Relaxed surfaces of NiSnO3 (R-3)

Miller indices refer to the conventional cell with roughly a = 5.2 Å, c = 13.9 Å. A slab's termination, or an adsorbate's site, needn't be the most stable one. Unless it was free, the lattice is the bulk crystal's, which may come from another functional.

A (0001) slab (4 Ni, 12 O and 4 Sn atoms), relaxed in r2SCAN:
20
Lattice="5.2512 0 0 -2.6256 4.5477 0 0 0 23.0364" pbc="T T F"
Ni 0 3.032 7.64
O 3.606 0.021 8.053
O 0.841 1.414 8.053
O 3.43 3.112 8.053
Sn 2.626 1.516 8.992
Sn 0 0 9.358
O 1.799 0.137 10.345
O 4.233 1.489 10.345
O 1.845 2.921 10.345
Ni 0 3.032 11.228
Ni 2.626 1.516 11.809
O 0.78 1.627 12.691
O -1.607 3.059 12.691
O 0.827 4.41 12.691
Sn 0 0 13.679
Sn 0 3.032 14.045
O -0.804 1.435 14.983
O 1.785 3.134 14.983
O -0.98 4.526 14.983
Ni 2.626 1.516 15.397

A (0001) slab with OH added as an adsorbate (1 H, 4 Ni, 13 O and 4 Sn atoms, net moment 1 μB), relaxed in r2SCAN with the first 11 atoms held:
22
Lattice="5.2512 0 0 -2.6256 4.5477 0 0 0 23.0364" pbc="T T F"
Ni 0 3.032 6.39
O 3.606 0.021 6.803
O 0.841 1.414 6.803
O 3.43 3.112 6.803
Sn 2.626 1.516 7.742
Sn 0 0 8.108
O 1.799 0.137 9.095
O 4.233 1.489 9.095
O 1.845 2.921 9.095
Ni 0 3.032 9.978
Ni 2.626 1.516 10.559
O 0.77 1.632 11.431
O -1.603 3.065 11.43
O 0.831 4.401 11.431
Sn 0.001 0.002 12.414
Sn -0.003 3.035 12.798
O 1.667 0.026 13.692
O 4.385 1.431 13.688
O 1.807 3.081 13.693
Ni 2.632 1.529 14.371
O 2.5 1.374 16.129
H 2.915 2.094 16.623

A (0001) slab with OH added as an adsorbate (1 H, 4 Ni, 13 O and 4 Sn atoms, net moment 1 μB), relaxed in r2SCAN with the first 11 atoms held:
22
Lattice="5.2512 0 0 -2.6256 4.5477 0 0 0 23.0364" pbc="T T F"
Ni 0 3.032 6.39
O 3.606 0.021 6.803
O 0.841 1.414 6.803
O 3.43 3.112 6.803
Sn 2.626 1.516 7.742
Sn 0 0 8.108
O 1.799 0.137 9.095
O 4.233 1.489 9.095
O 1.845 2.921 9.095
Ni 0 3.032 9.978
Ni 2.626 1.516 10.559
O 0.767 1.646 11.423
O -1.605 3.062 11.441
O 0.826 4.396 11.418
Sn 0.001 0.01 12.388
Sn -0.009 3.044 12.811
O 1.704 0.101 13.661
O 4.409 1.411 13.679
O 1.794 3.119 13.707
Ni 2.665 1.573 14.369
O 3.27 2.509 15.734
H 2.907 3.406 15.688

A (0001) slab (4 Ni, 12 O and 4 Sn atoms), relaxed in HSE06+D4 with the first 11 atoms held:
20
Lattice="5.2512 0 0 -2.6256 4.5477 0 0 0 23.0364" pbc="T T F"
Ni 0 3.032 6.39
O 3.606 0.021 6.803
O 0.841 1.414 6.803
O 3.43 3.112 6.803
Sn 2.626 1.516 7.742
Sn 0 0 8.108
O 1.799 0.137 9.095
O 4.233 1.489 9.095
O 1.845 2.921 9.095
Ni 0 3.032 9.978
Ni 2.626 1.516 10.559
O 0.776 1.622 11.437
O -1.609 3.065 11.437
O 0.833 4.409 11.437
Sn 0 0 12.412
Sn 0 3.032 12.772
O -0.796 1.44 13.7
O 1.777 3.138 13.7
O -0.98 4.517 13.7
Ni 2.626 1.516 14.1

A (0001) slab with OH added as an adsorbate (1 H, 4 Ni, 13 O and 4 Sn atoms, net moment 1 μB), relaxed in HSE06+D4 with the first 11 atoms held:
22
Lattice="5.2512 0 0 -2.6256 4.5477 0 0 0 23.0364" pbc="T T F"
Ni 0 3.032 6.39
O 3.606 0.021 6.803
O 0.841 1.414 6.803
O 3.43 3.112 6.803
Sn 2.626 1.516 7.742
Sn 0 0 8.108
O 1.799 0.137 9.095
O 4.233 1.489 9.095
O 1.845 2.921 9.095
Ni 0 3.032 9.978
Ni 2.626 1.516 10.559
O 0.766 1.622 11.432
O -1.604 3.075 11.434
O 0.836 4.397 11.434
Sn 5.249 0.001 12.401
Sn -0.001 3.028 12.78
O 1.681 0.024 13.663
O 4.394 1.437 13.661
O 1.814 3.08 13.663
Ni 2.615 1.514 14.326
O 2.799 1.487 16.076
H 1.969 1.475 16.564
